Relaxed surfaces of Sc4As3Te (R-3m)

Miller indices refer to the conventional cell with roughly a = 3.9 Å, c = 76.4 Å. A slab's termination, or an adsorbate's site, needn't be the most stable one. Unless it was free, the lattice is the bulk crystal's, which may come from another functional.

A (10-17) slab (24 As, 32 Sc and 8 Te atoms), relaxed in PBEsol with the first 44 atoms held:
64
Lattice="3.8896 0 0 -1.9448 26.6789 0 0 0 32.2112" pbc="T T F"
As 0 21.576 11.984
Sc 1.945 9.866 12.069
As 1.945 24.834 12.155
Te 1.945 1.646 12.254
As 0 11.66 12.691
Sc 0 3.791 12.767
Sc 1.945 13.416 13.325
As 1.945 5.469 13.425
Sc 1.945 20.569 13.47
Sc 0 23.702 13.679
Sc 0 0.156 13.888
As 0 15.255 13.933
Sc 0 7.308 14.033
Sc 1.945 16.933 14.591
As 1.945 9.064 14.667
Te 0 19.079 15.104
As 1.945 22.569 15.203
Sc 0 10.858 15.288
As 0 25.827 15.374
Te 0 2.638 15.473
As 1.945 12.653 15.91
Sc 1.945 4.783 15.986
Sc 0 14.409 16.544
As 0 6.461 16.644
Sc 0 21.561 16.689
Sc 1.945 24.694 16.898
Sc 1.945 1.148 17.107
As 1.945 16.248 17.152
Sc 1.945 8.3 17.252
Sc 0 17.926 17.81
As 0 10.057 17.886
Te 1.945 20.071 18.323
As 0 23.561 18.422
Sc 1.945 11.851 18.508
As 0 0.14 18.593
Te 1.945 3.63 18.692
As 0 13.645 19.129
Sc 0 5.776 19.205
Sc 1.945 15.401 19.763
As 1.945 7.454 19.863
Sc 1.945 22.553 19.908
Sc 0 25.686 20.117
As 0 17.24 20.371
Sc 0 9.293 20.471
Sc 1.945 24.891 7.987
Te 0 0.827 8.848
As 0 23.575 8.909
Sc 1.945 2.895 9.753
As 0 4.6 10.11
Sc 1.945 22.766 10.633
Sc 0 25.872 10.608
Sc 1.945 6.35 10.969
As 0 8.158 11.309
Sc 1.945 18.884 21.017
As 1.945 10.987 21.222
Te 0 21.024 21.457
Sc 0 12.844 21.607
As 1.945 24.628 21.742
As 1.945 14.565 22.444
Sc 0 16.38 22.831
Sc 0 23.354 23.037
As 1.945 18.184 23.668
Sc 0 19.943 24.059
Te 1.945 22.043 24.837

A (10-17) slab (24 As, 32 Sc and 8 Te atoms), relaxed in PBEsol with the first 39 atoms held:
64
Lattice="3.8896 0 0 -1.9448 26.6789 0 0 0 30.6264" pbc="T T F"
Sc 1.945 17.386 11.74
As 1.945 9.439 11.84
Sc 1.945 24.538 11.885
Sc 1.945 0.992 12.094
Sc 0 4.126 12.303
As 0 19.225 12.348
Sc 0 11.278 12.448
Sc 1.945 20.903 13.006
As 1.945 13.034 13.082
Te 0 23.048 13.519
As 1.945 26.538 13.618
Sc 0 14.828 13.704
As 1.945 3.118 13.789
Te 0 6.608 13.888
As 1.945 16.622 14.326
Sc 1.945 8.753 14.402
Sc 0 18.378 14.959
As 0 10.431 15.059
Sc 0 25.531 15.104
Sc 0 1.985 15.313
Sc 1.945 5.118 15.522
As 1.945 20.217 15.567
Sc 1.945 12.27 15.667
Sc 0 21.895 16.225
As 0 14.026 16.301
Te 1.945 24.041 16.738
As 1.945 0.852 16.837
Sc 1.945 15.82 16.923
As 0 4.11 17.008
Te 1.945 7.6 17.107
As 0 17.615 17.545
Sc 0 9.745 17.621
Sc 1.945 19.371 18.178
As 1.945 11.423 18.278
Sc 1.945 26.523 18.323
Sc 1.945 2.977 18.532
Sc 0 6.11 18.741
As 0 21.21 18.786
Sc 0 13.263 18.886
Te 0 4.655 7.301
Sc 1.945 6.746 8.141
As 0 8.5 8.537
Sc 1.945 3.303 9.041
Sc 0 0.055 9.18
Sc 1.945 10.3 9.382
As 0 12.117 9.766
As 0 25.412 10.301
As 0 2.202 10.539
Sc 1.945 13.836 10.606
Te 1.945 5.629 10.725
As 0 15.701 10.985
Sc 0 7.784 11.182
Sc 1.945 22.849 19.439
As 1.945 14.947 19.635
Te 0 24.974 19.882
Sc 0 16.808 20.02
As 1.945 5.101 20.075
As 0 1.792 20.154
As 1.945 18.523 20.854
Sc 0 20.338 21.243
Sc 1.945 0.623 21.482
As 1.945 22.129 22.085
Sc 0 23.886 22.483
Te 1.945 25.966 23.268

A (1 0 -1 10) slab (24 As, 32 Sc and 8 Te atoms), relaxed in PBEsol with the first 40 atoms held:
64
Lattice="3.8896 0 0 0 27.8579 0 0 0 30.6227" pbc="T T F"
Te 1.945 25.496 11.82
As 0 11.351 11.915
As 0 22.018 12.125
Sc 0 27.687 12.082
As 1.945 18.762 12.332
Sc 1.945 13.094 12.375
As 1.945 1.572 12.542
Te 0 15.284 12.637
Sc 0 3.469 12.933
As 1.945 5.286 13.36
Sc 0 24.206 13.616
Sc 0 7.14 13.77
Sc 1.945 21.069 13.77
Sc 0 17.933 13.924
As 1.945 8.994 14.18
Sc 0 10.812 14.607
Te 0 26.854 14.903
As 1.945 12.709 14.998
Sc 1.945 1.187 15.165
As 1.945 23.376 15.208
As 0 20.12 15.415
Sc 0 14.452 15.458
As 0 2.929 15.625
Te 1.945 16.642 15.72
Sc 1.945 4.826 16.016
As 0 6.644 16.442
Sc 1.945 25.563 16.698
Sc 1.945 8.498 16.853
Sc 0 22.427 16.853
Sc 1.945 19.291 17.007
As 0 10.352 17.263
Sc 1.945 12.17 17.69
Te 1.945 0.354 17.986
As 0 14.067 18.081
Sc 0 2.544 18.248
As 0 24.734 18.291
Sc 1.945 15.809 18.54
As 1.945 21.478 18.498
As 1.945 4.287 18.707
Te 0 18 18.803
Sc 0 21.602 7.99
Te 0 24.301 8.537
As 1.945 20.397 9.048
Sc 1.945 26.467 9.195
As 0 0.347 9.355
Sc 1.945 2.204 10.012
As 0 4.033 10.182
Sc 1.945 22.875 10.468
Sc 1.945 5.84 10.82
Sc 0 19.781 10.863
As 0 7.711 11.008
Sc 1.945 9.47 11.639
Sc 0 6.169 18.984
As 1.945 7.927 19.614
Sc 0 9.798 19.803
Sc 1.945 23.715 19.759
Sc 0 20.622 20.155
As 1.945 11.605 20.44
Sc 0 13.434 20.611
As 1.945 15.292 21.267
Sc 0 17.029 21.428
As 0 23.099 21.575
Te 1.945 19.195 22.086
Sc 1.945 21.894 22.633

A (0001) slab (12 As, 16 Sc and 4 Te atoms), relaxed in PBEsol with the first 22 atoms held:
32
Lattice="3.8896 0 0 0 6.7371 0 0 0 40.3948" pbc="T T F"
Sc 0 0 12.337
Sc 1.945 3.369 12.337
As 0 2.246 13.829
As 1.945 5.614 13.829
Sc 1.945 1.123 15.36
Sc 0 4.491 15.36
As 0 0 16.891
As 1.945 3.369 16.891
Sc 0 2.246 18.383
Sc 1.945 5.614 18.383
As 1.945 1.123 19.961
As 0 4.491 19.961
Sc 0 0 21.371
Sc 1.945 3.369 21.371
Te 0 2.246 23.27
Te 1.945 5.614 23.27
Sc 0 0 25.175
Sc 1.945 3.369 25.175
As 1.945 1.123 26.576
As 0 4.491 26.576
Sc 0 2.246 28.107
Sc 1.945 5.614 28.107
Te 0 0.174 7.448
Sc 1.945 5.796 9.256
Sc 0 2.113 9.444
As 0 4.484 10.617
As 1.945 1.134 10.83
As 1.945 3.378 29.569
As 0 6.73 29.769
Sc 0 4.353 30.953
Sc 1.945 1.304 31.131
Te 0 2.409 32.946

A (10-11) slab (24 As, 32 Sc and 8 Te atoms), relaxed in PBEsol with the first 44 atoms held:
64
Lattice="3.8896 0 0 -1.9448 25.5195 0 0 0 32.367" pbc="T T F"
As 0 11.403 11.656
Sc 0 6.928 11.853
Sc 0 3.127 12.021
As 1.945 24.187 12.217
As 1.945 17.579 12.508
Sc 1.945 12.982 12.711
As 1.945 8.385 12.913
As 1.945 1.777 13.204
Sc 0 22.837 13.401
Sc 0 19.037 13.568
As 0 14.561 13.765
Sc 0 10.012 13.966
Te 0 5.129 14.181
Sc 0 0.296 14.393
Te 1.945 20.983 14.606
Sc 1.945 16.101 14.821
As 1.945 11.551 15.022
Sc 1.945 7.076 15.219
Sc 1.945 3.275 15.386
As 0 24.335 15.583
As 0 17.727 15.874
Sc 0 13.13 16.076
As 0 8.534 16.278
As 0 1.925 16.57
Sc 1.945 22.985 16.766
Sc 1.945 19.185 16.933
As 1.945 14.709 17.13
Sc 1.945 10.16 17.331
Te 1.945 5.277 17.546
Sc 1.945 0.445 17.759
Te 0 21.131 17.971
Sc 0 16.249 18.187
As 0 11.699 18.387
Sc 0 7.224 18.584
Sc 0 3.424 18.751
As 1.945 24.483 18.948
As 1.945 17.875 19.239
Sc 1.945 13.278 19.441
As 1.945 8.682 19.644
As 1.945 2.074 19.935
Sc 0 23.133 20.131
Sc 0 19.333 20.299
As 0 14.858 20.496
Sc 0 10.308 20.696
Te 0 4.831 7.373
Sc 1.945 6.669 8.642
Sc 1.945 3.118 8.796
As 0 8.273 9.468
As 0 1.582 9.756
Sc 1.945 9.791 10.738
Te 1.945 4.984 10.899
Sc 1.945 0.219 11.149
Sc 0 0.527 20.998
Te 1.945 21.267 21.284
Sc 1.945 16.44 21.534
As 1.945 11.727 21.853
As 0 24.695 22.393
Sc 0 13.385 22.622
As 0 18.098 22.626
Sc 1.945 23.175 23.35
Sc 1.945 19.655 23.645
As 1.945 14.837 23.919
Sc 0 16.399 24.532
Te 0 21.498 24.843

A (1 0 -1 16) slab (48 As, 64 Sc and 16 Te atoms), relaxed in PBEsol:
128
Lattice="7.7793 0 0 0 31.1888 0 0 0 26.7608" pbc="T T F"
As 0.208 22.409 7.445
As 5.871 19.011 8.176
Sc 7.766 24.608 8.679
Sc 3.828 24.69 8.768
Te 0.011 15.506 9.005
Te 3.887 15.518 9.008
Te 0.002 27.506 9.034
Sc 6.064 21.469 9.138
Te 3.883 27.49 9.065
As 3.886 0.3 9.186
As 7.775 0.316 9.233
As 0 7.799 9.22
As 3.889 7.8 9.219
As 0.001 11.556 9.16
As 3.894 11.554 9.159
As 3.887 4.052 9.263
As 7.776 4.053 9.262
Sc 1.828 21.781 9.339
Sc 5.846 29.75 9.334
Sc 1.945 9.662 9.438
Sc 5.836 9.662 9.438
Sc 1.951 13.356 9.388
Sc 5.834 13.369 9.376
Sc 1.926 29.756 9.36
Sc 1.941 2.248 9.521
Sc 5.831 2.248 9.52
Sc 1.943 5.944 9.496
Sc 5.832 5.945 9.497
Sc 7.603 18.305 9.857
Sc 4.104 18.357 9.86
As 5.8 24.044 10.235
As 1.923 24.166 10.358
As 3.912 20.905 10.804
As 0.033 20.822 10.988
Sc 1.945 26.635 11.247
Sc 5.832 26.567 11.216
Te 1.965 17.528 11.783
Sc 3.883 0.395 11.921
Sc 0.028 15.287 11.927
Sc 3.876 15.283 11.924
Te 5.838 17.501 11.929
Sc 7.771 0.39 12
Sc 0 7.836 12.012
Sc 3.888 7.836 12.012
Sc 3.897 11.575 11.96
Sc 7.777 11.575 11.959
As 1.949 13.484 11.996
As 5.841 13.508 11.984
Sc 3.886 4.094 12.058
Sc 7.775 4.098 12.054
As 1.943 5.953 12.112
As 5.831 5.954 12.111
As 1.946 9.721 12.051
As 5.836 9.718 12.052
Sc 3.887 23.446 12.082
Sc 7.759 23.442 12.083
Te 5.824 29.372 12.108
As 1.938 2.177 12.155
As 5.829 2.177 12.156
Te 1.932 29.387 12.152
Sc 2.021 20.374 12.638
Sc 5.798 20.383 12.657
As 3.9 26.034 12.948
As 7.774 26.036 12.943
As 1.951 22.759 13.818
As 5.824 22.762 13.813
Sc 3.926 28.413 14.104
Sc 7.704 28.422 14.122
As 0.001 11.653 14.649
As 3.893 11.652 14.649
As 0.007 15.43 14.605
As 3.895 15.43 14.605
Te 0.012 19.408 14.609
As 3.889 7.888 14.708
As 7.778 7.885 14.71
Sc 1.944 9.771 14.748
Sc 5.836 9.771 14.749
Sc 1.949 13.509 14.707
Sc 5.839 13.512 14.703
Te 3.9 19.423 14.653
Sc 5.838 25.349 14.679
Sc 1.965 25.353 14.678
Te 3.886 0.105 14.832
Sc 1.917 2.319 14.834
Sc 5.848 2.324 14.837
As 3.884 4.098 14.777
As 7.775 4.123 14.765
Sc 1.947 6.031 14.801
Sc 5.827 6.031 14.801
Sc 1.954 17.217 14.761
Sc 5.841 17.211 14.84
Te 7.759 0.079 14.977
Sc 0 22.16 15.514
Sc 3.892 22.228 15.545
As 1.912 27.973 15.773
As 5.812 27.891 15.957
As 0.021 24.629 16.403
As 3.924 24.752 16.526
Sc 5.62 30.438 16.901
Sc 2.121 30.49 16.904
Sc 0.004 15.359 17.24
Sc 3.893 15.358 17.24
Sc 0 7.945 17.323
Sc 3.888 7.945 17.323
Sc 0.001 11.662 17.264
Sc 3.892 11.662 17.264
Sc 3.89 4.237 17.384
Sc 7.773 4.25 17.373
Sc 0.019 19.039 17.401
Sc 3.878 19.045 17.427
Sc 0.117 27.014 17.422
As 1.945 9.807 17.541
As 5.835 9.807 17.542
As 1.948 13.554 17.498
As 5.837 13.554 17.498
As 1.949 17.291 17.528
As 1.944 6.05 17.601
As 5.83 6.052 17.601
As 5.838 17.307 17.575
Sc 3.66 27.326 17.623
Te 1.942 21.289 17.726
Te 5.841 21.305 17.696
Te 1.934 2.1 17.756
Te 5.837 2.089 17.753
Sc 5.896 24.105 17.993
Sc 1.958 24.188 18.082
As 3.854 29.784 18.585
As 1.737 26.386 19.316
